Relaxed structures from a DFT study of CH3CHC adsorbed on Ir(211)

They can include metastable forms and reference structures, such as a clean host or a free molecule. Learned potentials proposed many of the starting structures, and made any amorphous part.

A slab (C3H4Ir72), relaxed in rev-vdW-DF2 with the first 36 atoms held:
79
Lattice="10.5678 0 0 -2.1136 10.3543 0 0 0 25" pbc="T T F"
Ir 9.511 0.863 6
Ir 7.397 2.589 6
Ir 5.284 4.314 6
Ir 3.17 6.04 6
Ir 1.057 7.766 6
Ir -1.057 9.492 6
Ir 3.523 0 6.788
Ir 1.409 1.726 6.788
Ir -0.705 3.451 6.788
Ir 7.75 5.177 6.788
Ir 5.636 6.903 6.788
Ir 3.523 8.629 6.788
Ir 5.988 0.863 7.575
Ir 3.875 2.589 7.575
Ir 1.761 4.314 7.575
Ir -0.352 6.04 7.575
Ir 8.102 7.766 7.575
Ir 5.988 9.492 7.575
Ir 0 0 8.363
Ir 8.454 1.726 8.363
Ir 6.341 3.451 8.363
Ir 4.227 5.177 8.363
Ir 2.114 6.903 8.363
Ir 0 8.629 8.363
Ir 2.466 0.863 9.151
Ir 0.352 2.589 9.151
Ir 8.806 4.314 9.151
Ir 6.693 6.04 9.151
Ir 4.579 7.766 9.151
Ir 2.466 9.492 9.151
Ir 7.045 0 9.938
Ir 4.932 1.726 9.938
Ir 2.818 3.451 9.938
Ir 0.705 5.177 9.938
Ir -1.409 6.903 9.938
Ir 7.045 8.629 9.938
Ir 9.501 0.846 10.716
Ir 7.382 2.572 10.721
Ir 5.269 4.3 10.719
Ir 3.153 6.02 10.722
Ir 1.041 7.747 10.719
Ir -1.069 9.477 10.72
Ir 9.841 3.429 11.45
Ir 1.393 1.701 11.454
Ir 7.728 5.164 11.474
Ir 5.624 6.883 11.468
Ir 3.503 8.601 11.451
Ir 1.387 10.329 11.458
Ir 8.105 7.781 12.249
Ir 5.989 9.486 12.237
Ir 5.993 0.871 12.256
Ir 3.881 2.591 12.255
Ir 1.763 4.322 12.262
Ir -0.358 6.05 12.269
Ir 8.455 1.718 13.138
Ir 2.106 6.905 13.14
Ir -0.006 8.624 13.15
Ir 6.345 3.457 13.155
Ir 4.231 5.181 13.16
Ir 8.449 10.343 13.152
Ir 2.457 0.85 13.779
Ir 0.346 2.563 13.775
Ir 8.828 4.265 13.766
Ir 4.523 7.765 13.765
Ir 2.461 9.486 13.781
Ir 6.641 5.976 13.863
Ir 4.871 1.654 14.5
Ir 2.762 3.376 14.501
Ir 0.677 5.079 14.505
Ir 4.88 10.284 14.498
Ir -1.363 6.83 14.566
Ir 6.958 8.634 14.562
C 7.364 6.931 15.506
H 7.857 4.41 16.485
C 8.219 6.542 16.568
C 8.205 5.175 17.197
H 8.559 7.354 17.225
H 9.207 4.897 17.552
H 7.524 5.172 18.066

A slab (C3H4Ir72), relaxed in rev-vdW-DF2 with the first 36 atoms held:
79
Lattice="10.5678 0 0 -2.1136 10.3543 0 0 0 25" pbc="T T F"
Ir 9.511 0.863 6
Ir 7.397 2.589 6
Ir 5.284 4.314 6
Ir 3.17 6.04 6
Ir 1.057 7.766 6
Ir -1.057 9.492 6
Ir 3.523 0 6.788
Ir 1.409 1.726 6.788
Ir -0.705 3.451 6.788
Ir 7.75 5.177 6.788
Ir 5.636 6.903 6.788
Ir 3.523 8.629 6.788
Ir 5.988 0.863 7.575
Ir 3.875 2.589 7.575
Ir 1.761 4.314 7.575
Ir -0.352 6.04 7.575
Ir 8.102 7.766 7.575
Ir 5.988 9.492 7.575
Ir 0 0 8.363
Ir 8.454 1.726 8.363
Ir 6.341 3.451 8.363
Ir 4.227 5.177 8.363
Ir 2.114 6.903 8.363
Ir 0 8.629 8.363
Ir 2.466 0.863 9.151
Ir 0.352 2.589 9.151
Ir 8.806 4.314 9.151
Ir 6.693 6.04 9.151
Ir 4.579 7.766 9.151
Ir 2.466 9.492 9.151
Ir 7.045 0 9.938
Ir 4.932 1.726 9.938
Ir 2.818 3.451 9.938
Ir 0.705 5.177 9.938
Ir -1.409 6.903 9.938
Ir 7.045 8.629 9.938
Ir 9.495 0.847 10.717
Ir 7.391 2.581 10.713
Ir 5.272 4.295 10.717
Ir 3.155 6.02 10.719
Ir 1.042 7.748 10.72
Ir -1.074 9.472 10.72
Ir 1.391 1.699 11.446
Ir 5.614 6.881 11.448
Ir 9.847 3.427 11.458
Ir 7.729 5.157 11.457
Ir 3.49 8.611 11.479
Ir 1.395 10.32 11.478
Ir 6.002 0.88 12.253
Ir 3.889 2.577 12.256
Ir 1.768 4.318 12.254
Ir -0.35 6.043 12.255
Ir 8.104 7.773 12.255
Ir 5.974 9.504 12.256
Ir 10.561 0.005 13.139
Ir 8.449 1.733 13.14
Ir 6.349 3.449 13.14
Ir 4.233 5.171 13.139
Ir 2.113 6.889 13.144
Ir -0.014 8.626 13.149
Ir 2.415 0.861 13.764
Ir 0.348 2.584 13.78
Ir 8.804 4.312 13.785
Ir 6.69 6.034 13.78
Ir 4.588 7.716 13.763
Ir 2.418 9.433 13.839
Ir 2.77 3.379 14.501
Ir 0.655 5.107 14.501
Ir 9.101 6.84 14.501
Ir 6.985 8.568 14.502
Ir 4.858 1.742 14.575
Ir 4.966 10.284 14.577
C 5.343 0.068 15.556
C 2.374 9.428 16.108
H 1.376 9.772 16.411
H 3.845 7.874 16.463
H 2.144 7.363 16.661
C 2.851 8.192 16.816
H 2.913 8.388 17.901

A slab (C3H4Ir72), relaxed in rev-vdW-DF2 with the first 36 atoms held:
79
Lattice="10.5678 0 0 -2.1136 10.3543 0 0 0 25" pbc="T T F"
Ir 9.511 0.863 6
Ir 7.397 2.589 6
Ir 5.284 4.314 6
Ir 3.17 6.04 6
Ir 1.057 7.766 6
Ir -1.057 9.492 6
Ir 3.523 0 6.788
Ir 1.409 1.726 6.788
Ir -0.705 3.451 6.788
Ir 7.75 5.177 6.788
Ir 5.636 6.903 6.788
Ir 3.523 8.629 6.788
Ir 5.988 0.863 7.575
Ir 3.875 2.589 7.575
Ir 1.761 4.314 7.575
Ir -0.352 6.04 7.575
Ir 8.102 7.766 7.575
Ir 5.988 9.492 7.575
Ir 0 0 8.363
Ir 8.454 1.726 8.363
Ir 6.341 3.451 8.363
Ir 4.227 5.177 8.363
Ir 2.114 6.903 8.363
Ir 0 8.629 8.363
Ir 2.466 0.863 9.151
Ir 0.352 2.589 9.151
Ir 8.806 4.314 9.151
Ir 6.693 6.04 9.151
Ir 4.579 7.766 9.151
Ir 2.466 9.492 9.151
Ir 7.045 0 9.938
Ir 4.932 1.726 9.938
Ir 2.818 3.451 9.938
Ir 0.705 5.177 9.938
Ir -1.409 6.903 9.938
Ir 7.045 8.629 9.938
Ir 9.499 0.846 10.72
Ir 7.384 2.57 10.721
Ir 5.269 4.301 10.716
Ir 3.159 6.025 10.721
Ir 1.041 7.747 10.719
Ir -1.073 9.471 10.722
Ir 7.733 5.152 11.45
Ir 1.391 1.709 11.468
Ir 9.855 3.427 11.475
Ir 5.615 6.881 11.455
Ir 3.502 8.602 11.458
Ir 1.387 10.33 11.451
Ir 3.87 2.587 12.237
Ir 1.775 4.32 12.248
Ir 5.996 0.87 12.257
Ir -0.344 6.037 12.268
Ir 8.109 7.77 12.262
Ir 5.989 9.498 12.255
Ir 6.333 3.45 13.138
Ir 2.11 6.897 13.149
Ir 0.003 8.622 13.14
Ir 0.003 0.006 13.16
Ir 8.459 1.732 13.155
Ir 4.217 5.17 13.153
Ir 2.476 0.807 13.764
Ir 8.754 4.324 13.767
Ir 6.67 6.029 13.775
Ir 4.568 7.755 13.779
Ir 2.462 9.485 13.781
Ir 0.301 2.529 13.867
Ir 4.873 1.661 14.499
Ir 9.07 6.854 14.505
Ir 6.983 8.559 14.501
Ir 4.874 10.281 14.501
Ir 2.845 3.365 14.561
Ir 0.626 5.208 14.562
C 1.098 3.432 15.51
C 0.552 4.203 16.567
H -0.49 4.001 16.845
H 2.426 5.021 17.275
C 1.41 4.818 17.64
H 0.966 5.758 17.999
H 1.48 4.13 18.501

A slab (C3H4Ir72), relaxed in rev-vdW-DF2 with the first 36 atoms held:
79
Lattice="10.5678 0 0 -2.1136 10.3543 0 0 0 25" pbc="T T F"
Ir 9.511 0.863 6
Ir 7.397 2.589 6
Ir 5.284 4.314 6
Ir 3.17 6.04 6
Ir 1.057 7.766 6
Ir -1.057 9.492 6
Ir 3.523 0 6.788
Ir 1.409 1.726 6.788
Ir -0.705 3.451 6.788
Ir 7.75 5.177 6.788
Ir 5.636 6.903 6.788
Ir 3.523 8.629 6.788
Ir 5.988 0.863 7.575
Ir 3.875 2.589 7.575
Ir 1.761 4.314 7.575
Ir -0.352 6.04 7.575
Ir 8.102 7.766 7.575
Ir 5.988 9.492 7.575
Ir 0 0 8.363
Ir 8.454 1.726 8.363
Ir 6.341 3.451 8.363
Ir 4.227 5.177 8.363
Ir 2.114 6.903 8.363
Ir 0 8.629 8.363
Ir 2.466 0.863 9.151
Ir 0.352 2.589 9.151
Ir 8.806 4.314 9.151
Ir 6.693 6.04 9.151
Ir 4.579 7.766 9.151
Ir 2.466 9.492 9.151
Ir 7.045 0 9.938
Ir 4.932 1.726 9.938
Ir 2.818 3.451 9.938
Ir 0.705 5.177 9.938
Ir -1.409 6.903 9.938
Ir 7.045 8.629 9.938
Ir 9.496 0.844 10.719
Ir 7.381 2.569 10.719
Ir 5.269 4.294 10.717
Ir 3.155 6.021 10.721
Ir 1.036 7.75 10.714
Ir -1.073 9.472 10.717
Ir 1.389 1.707 11.462
Ir 9.845 3.43 11.46
Ir 7.731 5.153 11.455
Ir 5.616 6.879 11.458
Ir 3.496 8.604 11.462
Ir 1.386 10.335 11.456
Ir 5.986 0.88 12.263
Ir 3.867 2.603 12.266
Ir 1.768 4.32 12.264
Ir -0.335 6.037 12.277
Ir 8.114 7.769 12.262
Ir 5.991 9.503 12.256
Ir 6.345 3.457 13.145
Ir 4.231 5.179 13.125
Ir 2.111 6.909 13.12
Ir 0.002 8.626 13.139
Ir 0.003 0.005 13.152
Ir 8.455 1.731 13.154
Ir 2.455 0.837 13.768
Ir 0.32 2.56 13.772
Ir 8.789 4.305 13.774
Ir 6.674 6.035 13.776
Ir 4.573 7.765 13.779
Ir 2.457 9.489 13.783
Ir 4.863 1.661 14.503
Ir 9.077 6.843 14.503
Ir 6.987 8.559 14.501
Ir 4.869 10.291 14.502
Ir 2.819 3.384 14.596
Ir 0.607 5.189 14.599
C 1.992 4.371 15.921
H 2.64 6.921 16.555
C 1.263 5.254 16.72
C 1.86 6.547 17.232
H 1.078 7.313 17.324
H 0.483 4.81 17.355
H 2.303 6.384 18.229

A slab (C3H4Ir72), relaxed in rev-vdW-DF2 with the first 36 atoms held:
79
Lattice="10.5678 0 0 -2.1136 10.3543 0 0 0 25" pbc="T T F"
Ir 9.511 0.863 6
Ir 7.397 2.589 6
Ir 5.284 4.314 6
Ir 3.17 6.04 6
Ir 1.057 7.766 6
Ir -1.057 9.492 6
Ir 3.523 0 6.788
Ir 1.409 1.726 6.788
Ir -0.705 3.451 6.788
Ir 7.75 5.177 6.788
Ir 5.636 6.903 6.788
Ir 3.523 8.629 6.788
Ir 5.988 0.863 7.575
Ir 3.875 2.589 7.575
Ir 1.761 4.314 7.575
Ir -0.352 6.04 7.575
Ir 8.102 7.766 7.575
Ir 5.988 9.492 7.575
Ir 0 0 8.363
Ir 8.454 1.726 8.363
Ir 6.341 3.451 8.363
Ir 4.227 5.177 8.363
Ir 2.114 6.903 8.363
Ir 0 8.629 8.363
Ir 2.466 0.863 9.151
Ir 0.352 2.589 9.151
Ir 8.806 4.314 9.151
Ir 6.693 6.04 9.151
Ir 4.579 7.766 9.151
Ir 2.466 9.492 9.151
Ir 7.045 0 9.938
Ir 4.932 1.726 9.938
Ir 2.818 3.451 9.938
Ir 0.705 5.177 9.938
Ir -1.409 6.903 9.938
Ir 7.045 8.629 9.938
Ir 9.494 0.844 10.719
Ir 7.383 2.569 10.716
Ir 5.268 4.295 10.722
Ir 3.15 6.024 10.715
Ir 1.04 7.746 10.718
Ir -1.072 9.473 10.719
Ir 1.39 1.704 11.46
Ir 9.845 3.427 11.454
Ir 7.729 5.154 11.458
Ir 5.609 6.878 11.462
Ir 3.499 8.61 11.457
Ir 1.389 10.335 11.462
Ir 5.981 0.877 12.265
Ir 3.882 2.592 12.263
Ir 1.78 4.311 12.279
Ir -0.339 6.043 12.263
Ir 8.105 7.777 12.256
Ir 5.986 9.508 12.263
Ir 8.457 1.731 13.145
Ir 6.344 3.453 13.124
Ir 4.225 5.183 13.127
Ir 2.116 6.901 13.138
Ir 0 0.005 13.153
Ir 0.004 8.634 13.152
Ir 2.432 0.836 13.771
Ir 0.331 2.579 13.773
Ir 8.787 4.309 13.776
Ir 6.687 6.039 13.779
Ir 4.571 7.763 13.783
Ir 2.455 9.467 13.769
Ir 0.621 5.118 14.504
Ir 9.1 6.834 14.501
Ir 6.983 8.566 14.501
Ir 4.863 10.29 14.502
Ir 4.932 1.66 14.596
Ir 2.721 3.463 14.599
C 4.082 2.619 15.926
C 3.266 3.399 16.749
H 3.685 4.368 17.06
H 1.874 1.839 17.32
C 2.262 2.792 17.703
H 1.42 3.481 17.854
H 2.737 2.611 18.682
